Relaxed structures from a DFT study of As on Si's site at the 30° Shockley partial in Si (Fd-3m)

They can include metastable forms and reference structures, such as a clean host or a free molecule. Learned potentials proposed many of the starting structures, and made any amorphous part.

The defect in the dipole's cell (AsSi575, charge +1), relaxed in r2SCAN:
576
Lattice="20.5541 -18.8822 0.9265 19.5229 18.8822 -0.7957 0 0 15.3992" pbc="T T T"
Si 11.993 9.028 -0.318
Si 27.567 9.825 -0.265
Si 16.5 5.888 -0.151
Si 25.38 6.673 -0.174
Si 25.362 9.021 -0.184
Si 14.233 9.809 -0.203
Si 14.26 12.176 -0.18
Si 16.55 3.532 -0.085
Si 23.223 3.531 -0.071
Si 23.171 5.883 -0.125
Si 18.725 6.667 -0.123
Si 18.707 9.023 -0.138
Si 20.931 9.806 -0.134
Si 20.94 12.162 -0.105
Si 23.159 12.949 -0.131
Si 16.502 12.951 -0.116
Si 23.194 15.305 -0.065
Si 21.017 2.74 -0.047
Si 16.561 15.31 -0.04
Si 18.802 16.106 -0.017
Si 12.379 -0.411 0.14
Si 18.913 -0.399 0.082
Si 14.551 0.389 0.068
Si 21.118 0.387 0.062
Si 12.422 -2.778 0.266
Si 25.758 -2.748 0.255
Si 28.089 -6.66 0.404
Si 10.289 -6.034 0.436
Si 10.284 -3.726 0.436
Si 30.324 -5.839 0.504
Si 30.335 -3.447 0.455
Si 8.049 -6.726 0.555
Si 5.877 -2.774 0.671
Si 32.604 -2.719 0.834
Si 5.951 -0.393 0.849
Si 3.786 0.409 0.941
Si 39.547 -0.409 1.065
Si 37.356 0.399 1.119
Si 4.064 2.764 1.163
Si 6.333 3.529 1.243
Si 32.818 -0.38 1.292
Si 6.377 5.894 1.319
Si 33.117 3.614 1.439
Si 33.137 5.952 1.482
Si 8.626 6.647 1.518
Si 28.701 6.715 1.609
Si 28.69 9.055 1.629
Si 10.876 9.839 1.578
Si 9.185 -0.624 1.717
Si 10.95 2.694 1.68
Si 30.913 2.871 1.662
Si 13.136 5.879 1.68
Si 26.504 5.899 1.738
Si 15.358 9.03 1.736
Si 13.173 3.516 1.762
Si 26.544 3.547 1.794
Si 19.842 5.88 1.811
Si 15.367 6.667 1.758
Si 22.059 6.664 1.801
Si 22.038 9.017 1.788
Si 17.59 9.808 1.783
Si 24.253 9.8 1.751
Si 24.254 12.148 1.775
Si 17.608 12.168 1.813
Si 19.837 12.952 1.829
Si 24.478 0.392 1.942
Si 17.679 2.743 1.863
Si 24.347 2.745 1.853
Si 19.896 3.526 1.868
Si 19.888 15.31 1.901
Si 22.113 16.106 1.883
Si 15.597 -0.4 2.042
Si 22.272 -0.402 1.976
Si 28.834 -0.381 1.954
Si 11.245 0.367 2.037
Si 17.802 0.391 2.004
Si 17.966 -16.115 2.098
Si 20.192 -15.319 2.078
Si 20.178 -3.536 2.112
Si 15.725 -2.754 2.128
Si 22.396 -2.754 2.118
Si 20.241 -12.962 2.151
Si 15.825 -12.154 2.206
Si 22.471 -12.178 2.167
Si 15.824 -9.805 2.23
Si 22.487 -9.819 2.197
Si 18.04 -9.024 2.192
Si 24.72 -9.041 2.244
Si 18.016 -6.672 2.179
Si 24.708 -6.679 2.222
Si 13.571 -5.905 2.243
Si 20.234 -5.89 2.169
Si 13.527 -3.552 2.192
Si 26.901 -3.529 2.221
Si 11.389 -9.063 2.349
Si 26.94 -5.892 2.301
Si 9.169 -2.884 2.328
Si 29.124 -2.708 2.304
Si 30.892 0.613 2.272
Si 29.201 -9.852 2.402
Si 11.376 -6.725 2.371
Si 31.452 -6.66 2.464
Si 6.943 -5.957 2.5
Si 6.961 -3.618 2.546
Si 33.701 -5.908 2.662
Si 33.749 -3.544 2.741
Si 7.255 0.365 2.697
Si 36.015 -2.775 2.818
Si 2.714 -0.407 2.858
Si 0.522 0.399 2.911
Si 36.29 -0.42 3.039
Si 34.128 0.385 3.135
Si 7.477 2.706 3.151
Si 34.203 2.765 3.311
Si 32.029 6.721 3.425
Si 9.747 3.432 3.536
Si 29.79 3.72 3.547
Si 9.753 5.824 3.477
Si 29.79 6.028 3.545
Si 11.993 9.029 3.532
Si 11.988 6.648 3.578
Si 14.231 9.812 3.65
Si 27.583 9.809 3.584
Si 14.317 2.736 3.728
Si 27.653 2.77 3.716
Si 16.494 5.884 3.7
Si 23.182 5.883 3.723
Si 18.72 6.665 3.727
Si 25.392 6.675 3.672
Si 18.707 9.022 3.711
Si 25.369 9.025 3.664
Si 20.93 9.807 3.715
Si 14.255 12.181 3.675
Si 20.946 12.164 3.742
Si 16.496 12.953 3.741
Si 23.168 12.951 3.716
Si 27.693 0.403 3.844
Si 21.026 2.741 3.801
Si 16.543 3.526 3.767
Si 23.233 3.529 3.776
Si 16.55 15.312 3.818
Si 23.215 15.308 3.779
Si 18.789 16.106 3.84
Si 18.957 -0.396 3.919
Si 25.523 -0.401 3.914
Si 14.438 0.386 3.949
Si 21.162 0.389 3.899
Si 21.276 -16.116 3.996
Si 16.886 -15.312 4.046
Si 23.519 -15.322 4.021
Si 19.057 -2.749 4.027
Si 12.226 -0.429 4.047
Si 16.92 -12.956 4.112
Si 23.576 -12.963 4.095
Si 19.139 -12.171 4.085
Si 19.146 -9.814 4.114
Si 21.37 -9.033 4.118
Si 21.35 -6.677 4.103
Si 16.904 -5.891 4.105
Si 23.576 -5.899 4.131
Si 16.849 -3.539 4.052
Si 23.523 -3.543 4.066
Si 12.415 -2.775 4.123
Si 25.743 -2.748 4.106
Si 25.818 -12.188 4.161
Si 12.51 -9.831 4.245
Si 25.844 -9.821 4.183
Si 14.715 -9.026 4.164
Si 14.694 -6.678 4.156
Si 28.084 -9.042 4.299
Si 28.092 -6.662 4.251
Si 10.245 -5.914 4.292
Si 30.33 -5.844 4.349
Si 10.225 -3.553 4.3
Si 30.345 -3.455 4.289
Si 8.047 -6.726 4.406
Si 5.918 -2.793 4.513
Si 6.13 -0.43 4.636
Si 32.629 -2.736 4.659
Si 3.922 0.391 4.744
Si 30.936 0.611 4.725
Si 32.985 -0.407 5.029
Si 39.492 -0.409 4.958
Si 37.3 0.398 5.021
Si 4.083 2.755 5.002
Si 6.346 3.519 5.077
Si 6.385 5.887 5.16
Si 33.134 3.617 5.253
Si 33.143 5.954 5.324
Si 30.936 2.864 5.373
Si 8.631 6.645 5.363
Si 10.875 9.84 5.429
Si 10.922 2.68 5.545
Si 13.127 5.869 5.533
Si 28.696 6.724 5.506
Si 28.689 9.06 5.506
Si 13.158 3.501 5.616
Si 26.539 3.549 5.638
Si 26.5 5.901 5.595
Si 15.361 6.66 5.609
Si 22.061 6.664 5.646
Si 15.356 9.023 5.585
Si 22.038 9.016 5.636
Si 17.59 9.803 5.632
Si 24.253 9.798 5.599
Si 24.25 12.146 5.629
Si 28.987 -0.361 5.693
Si 17.683 2.745 5.709
Si 24.343 2.745 5.711
Si 19.899 3.527 5.714
Si 19.844 5.881 5.657
Si 17.613 12.163 5.659
Si 19.842 12.951 5.676
Si 19.896 15.308 5.743
Si 22.123 16.107 5.724
Si 15.632 -0.4 5.846
Si 17.828 0.393 5.824
Si 24.443 0.392 5.834
Si 20.185 -15.318 5.935
Si 22.247 -0.403 5.857
Si 17.957 -16.116 5.955
Si 20.237 -12.96 6.003
Si 15.829 -12.151 6.05
Si 22.467 -12.174 6.02
Si 22.487 -9.814 6.047
Si 18.04 -9.024 6.044
Si 18.014 -6.671 6.033
Si 20.231 -5.891 6.022
Si 13.534 -3.555 6.041
Si 20.174 -3.537 5.965
Si 15.731 -2.754 5.969
Si 22.39 -2.755 5.971
Si 11.089 0.348 5.987
Si 15.825 -9.803 6.08
Si 24.721 -9.035 6.095
Si 24.714 -6.672 6.071
Si 13.577 -5.907 6.085
Si 26.949 -5.882 6.146
Si 26.916 -3.514 6.063
Si 29.151 -2.693 6.133
Si 11.389 -9.065 6.174
Si 11.38 -6.729 6.172
Si 29.202 -9.854 6.25
Si 31.447 -6.659 6.316
Si 9.143 -2.874 6.306
Si 6.937 -5.96 6.354
Si 6.943 -3.623 6.425
Si 33.692 -5.901 6.52
Si 33.734 -3.533 6.6
Si 35.996 -2.767 6.677
Si 2.777 -0.406 6.657
Si 0.584 0.398 6.722
Si 7.089 0.394 6.651
Si 36.157 -0.404 6.934
Si 9.14 -0.621 6.961
Si 33.953 0.426 7.036
Si 7.448 2.724 7.021
Si 34.164 2.787 7.161
Si 9.746 5.829 7.331
Si 32.032 6.721 7.27
Si 9.732 3.441 7.392
Si 29.845 3.55 7.371
Si 29.833 5.912 7.386
Si 11.984 6.648 7.428
Si 11.993 9.028 7.381
Si 27.567 9.825 7.435
Si 16.5 5.888 7.548
Si 25.381 6.673 7.523
Si 25.362 9.021 7.515
Si 14.233 9.808 7.497
Si 14.261 12.176 7.518
Si 27.848 0.422 7.628
Si 14.33 2.736 7.574
Si 27.658 2.767 7.557
Si 16.55 3.532 7.614
Si 23.224 3.531 7.626
Si 23.171 5.884 7.574
Si 18.725 6.667 7.576
Si 18.707 9.023 7.561
Si 20.931 9.806 7.565
Si 20.94 12.162 7.594
Si 23.159 12.949 7.568
Si 16.503 12.95 7.584
Si 23.194 15.305 7.634
Si 25.636 -0.399 7.732
Si 21.017 2.74 7.653
Si 16.562 15.309 7.656
Si 18.803 16.105 7.683
Si 21.291 -16.116 7.839
Si 12.379 -0.411 7.84
Si 18.913 -0.398 7.781
Si 14.551 0.389 7.767
Si 21.118 0.387 7.76
Si 16.867 -15.314 7.898
Si 23.531 -15.324 7.862
Si 23.582 -12.964 7.939
Si 19.134 -12.172 7.936
Si 16.84 -3.537 7.904
Si 23.53 -3.537 7.913
Si 19.048 -2.751 7.879
Si 16.912 -12.957 7.962
Si 25.825 -12.194 8.005
Si 19.147 -9.815 7.964
Si 25.845 -9.825 8.03
Si 14.709 -9.03 8.015
Si 21.371 -9.032 7.969
Si 14.683 -6.681 8.008
Si 21.355 -6.675 7.952
Si 16.894 -5.89 7.957
Si 23.582 -5.895 7.98
Si 12.422 -2.778 7.965
Si 25.757 -2.748 7.95
Si 12.495 -9.815 8.094
Si 28.084 -9.043 8.147
Si 28.088 -6.662 8.101
Si 10.289 -6.034 8.135
Si 10.284 -3.726 8.136
Si 30.328 -3.449 8.139
Si 30.323 -5.841 8.202
Si 8.049 -6.726 8.255
Si 5.878 -2.774 8.371
Si 32.599 -2.728 8.526
Si 5.951 -0.393 8.549
Si 3.787 0.409 8.641
Si 39.552 -0.409 8.768
Si 37.362 0.398 8.818
Si 4.065 2.764 8.862
Si 6.333 3.529 8.943
Si 32.831 -0.388 8.974
Si 6.377 5.894 9.018
Si 33.126 3.619 9.127
Si 33.138 5.957 9.177
Si 8.626 6.647 9.218
Si 30.914 2.9 9.346
Si 28.699 6.719 9.307
Si 28.689 9.058 9.332
Si 10.876 9.838 9.278
Si 9.185 -0.624 9.416
Si 10.949 2.694 9.38
Si 13.136 5.879 9.38
Si 26.503 5.901 9.437
Si 15.358 9.029 9.436
Si 24.253 9.8 9.45
Si 13.173 3.516 9.461
Si 26.541 3.549 9.482
Si 19.842 5.881 9.51
Si 15.367 6.667 9.458
Si 22.059 6.664 9.5
Si 22.038 9.017 9.487
Si 17.59 9.808 9.483
Si 24.255 12.148 9.475
Si 17.609 12.167 9.512
Si 19.838 12.952 9.529
Si 28.817 -0.392 9.643
Si 24.474 0.392 9.635
Si 17.678 2.743 9.562
Si 24.345 2.745 9.551
Si 19.895 3.526 9.567
Si 19.889 15.309 9.601
Si 22.114 16.106 9.583
Si 15.596 -0.4 9.741
Si 22.27 -0.402 9.676
Si 11.246 0.367 9.736
Si 17.801 0.391 9.703
Si 17.968 -16.115 9.793
Si 20.193 -15.318 9.778
Si 20.241 -12.961 9.85
Si 20.177 -3.536 9.812
Si 15.725 -2.753 9.828
Si 22.394 -2.754 9.817
Si 15.827 -12.153 9.903
Si 22.471 -12.178 9.867
Si 15.824 -9.804 9.929
Si 22.487 -9.819 9.896
Si 18.04 -9.024 9.892
Si 24.72 -9.041 9.943
Si 18.016 -6.672 9.879
Si 24.708 -6.679 9.921
Si 13.571 -5.905 9.942
Si 20.234 -5.89 9.869
Si 13.527 -3.552 9.892
Si 26.898 -3.531 9.917
Si 30.879 0.623 9.872
Si 11.388 -9.063 10.048
Si 26.94 -5.894 9.999
Si 9.17 -2.884 10.027
Si 29.125 -2.716 9.997
Si 29.201 -9.853 10.101
Si 11.376 -6.725 10.071
Si 31.452 -6.661 10.16
Si 6.943 -5.957 10.2
Si 6.961 -3.618 10.246
Si 33.701 -5.91 10.362
Si 33.749 -3.544 10.434
Si 7.256 0.365 10.397
Si 36.016 -2.778 10.516
Si 2.717 -0.407 10.559
Si 0.526 0.399 10.612
Si 36.292 -0.423 10.737
Si 34.129 0.396 10.82
Si 7.477 2.706 10.851
Si 34.208 2.774 11.001
Si 32.031 6.72 11.122
Si 9.748 3.432 11.236
Si 29.777 3.723 11.231
Si 9.753 5.824 11.177
Si 29.79 6.034 11.244
Si 11.993 9.029 11.232
Si 11.988 6.648 11.277
Si 14.232 9.811 11.349
Si 27.582 9.811 11.285
Si 14.317 2.736 11.428
Si 27.639 2.779 11.414
Si 16.494 5.883 11.399
Si 23.181 5.883 11.422
Si 18.72 6.665 11.427
Si 25.39 6.676 11.37
Si 18.707 9.022 11.41
Si 25.368 9.026 11.364
Si 20.93 9.807 11.415
Si 14.255 12.18 11.374
Si 20.946 12.164 11.442
Si 16.497 12.952 11.44
Si 23.168 12.95 11.416
Si 27.676 0.414 11.522
Si 21.024 2.741 11.501
Si 16.543 3.526 11.466
Si 23.231 3.53 11.474
Si 16.55 15.311 11.517
Si 23.216 15.308 11.479
Si 18.789 16.105 11.539
Si 18.955 -0.396 11.619
Si 25.51 -0.405 11.612
Si 14.438 0.386 11.648
Si 21.159 0.389 11.598
Si 21.277 -16.115 11.696
Si 16.893 -15.31 11.744
Si 23.52 -15.321 11.721
Si 19.056 -2.75 11.727
Si 12.225 -0.429 11.746
Si 16.92 -12.954 11.81
Si 23.577 -12.962 11.795
Si 19.141 -12.17 11.784
Si 19.146 -9.814 11.814
Si 21.371 -9.033 11.818
Si 21.35 -6.677 11.803
Si 16.904 -5.891 11.805
Si 23.576 -5.899 11.831
Si 16.848 -3.539 11.752
Si 23.521 -3.544 11.765
Si 12.415 -2.774 11.823
Si 25.742 -2.749 11.803
Si 25.819 -12.188 11.861
Si 12.51 -9.83 11.944
Si 25.844 -9.82 11.882
Si 14.715 -9.027 11.864
Si 14.693 -6.678 11.855
Si 28.085 -9.042 11.999
Si 28.092 -6.661 11.95
Si 10.245 -5.914 11.992
Si 30.333 -5.849 12.049
Si 10.225 -3.553 12
Si 30.343 -3.46 11.983
Si 8.046 -6.725 12.107
Si 5.918 -2.793 12.213
Si 6.131 -0.43 12.336
Si 32.627 -2.749 12.359
Si 3.924 0.391 12.445
As 30.933 0.613 12.41
Si 33.03 -0.42 12.729
Si 39.491 -0.409 12.656
Si 37.298 0.399 12.721
Si 4.084 2.755 12.702
Si 6.347 3.519 12.776
Si 6.386 5.887 12.86
Si 33.155 3.615 12.955
Si 33.139 5.957 13.025
Si 30.936 2.924 13.072
Si 8.631 6.645 13.063
Si 10.875 9.839 13.129
Si 10.922 2.68 13.245
Si 13.127 5.868 13.233
Si 28.695 6.722 13.207
Si 28.689 9.06 13.205
Si 13.158 3.5 13.316
Si 26.533 3.552 13.341
Si 26.497 5.904 13.295
Si 15.361 6.66 13.308
Si 22.06 6.664 13.346
Si 15.356 9.023 13.284
Si 22.037 9.016 13.335
Si 17.59 9.803 13.332
Si 24.252 9.798 13.3
Si 24.25 12.146 13.329
Si 28.911 -0.381 13.389
Si 17.683 2.745 13.408
Si 24.338 2.746 13.41
Si 19.899 3.527 13.414
Si 19.844 5.881 13.357
Si 17.613 12.163 13.359
Si 19.842 12.951 13.375
Si 19.896 15.308 13.443
Si 22.123 16.107 13.423
Si 15.631 -0.4 13.546
Si 17.827 0.393 13.524
Si 24.44 0.393 13.534
Si 20.186 -15.317 13.635
Si 22.244 -0.403 13.556
Si 17.958 -16.115 13.656
Si 20.238 -12.959 13.703
Si 15.83 -12.154 13.75
Si 22.468 -12.172 13.72
Si 22.489 -9.812 13.747
Si 18.04 -9.025 13.743
Si 18.013 -6.673 13.733
Si 20.231 -5.892 13.722
Si 13.534 -3.555 13.74
Si 20.173 -3.537 13.665
Si 15.731 -2.754 13.669
Si 22.39 -2.755 13.671
Si 11.089 0.348 13.687
Si 15.823 -9.805 13.78
Si 24.723 -9.032 13.795
Si 24.716 -6.668 13.771
Si 13.576 -5.907 13.785
Si 26.954 -5.878 13.846
Si 26.914 -3.506 13.763
Si 29.166 -2.703 13.839
Si 11.389 -9.066 13.874
Si 11.379 -6.729 13.872
Si 29.202 -9.854 13.95
Si 31.447 -6.66 14.018
Si 9.143 -2.874 14.005
Si 6.936 -5.96 14.054
Si 6.943 -3.622 14.125
Si 33.693 -5.902 14.219
Si 33.735 -3.534 14.308
Si 35.997 -2.768 14.377
Si 2.777 -0.406 14.356
Si 0.583 0.399 14.421
Si 7.09 0.394 14.351
Si 36.149 -0.403 14.629
Si 9.141 -0.621 14.661
Si 7.448 2.723 14.721
Si 33.941 0.431 14.76
Si 34.165 2.789 14.875
Si 9.746 5.829 15.031
Si 32.033 6.719 14.975
Si 9.732 3.441 15.092
Si 29.844 3.539 15.098
Si 29.835 5.907 15.082
Si 11.984 6.648 15.128
Si 14.331 2.736 15.274
Si 27.65 2.771 15.258
Si 25.629 -0.4 15.43
Si 27.843 0.429 15.357
Si 21.291 -16.116 15.539
Si 16.869 -15.314 15.6
Si 23.531 -15.324 15.561
Si 23.582 -12.964 15.639
Si 19.134 -12.172 15.636
Si 16.84 -3.537 15.604
Si 23.53 -3.537 15.613
Si 19.048 -2.751 15.579
Si 16.911 -12.957 15.664
Si 25.825 -12.194 15.705
Si 19.147 -9.815 15.664
Si 25.846 -9.824 15.73
Si 14.709 -9.032 15.715
Si 21.371 -9.032 15.669
Si 14.683 -6.682 15.708
Si 21.355 -6.675 15.652
Si 16.894 -5.891 15.657
Si 23.582 -5.894 15.68
Si 12.495 -9.816 15.794
Si 28.084 -9.042 15.847
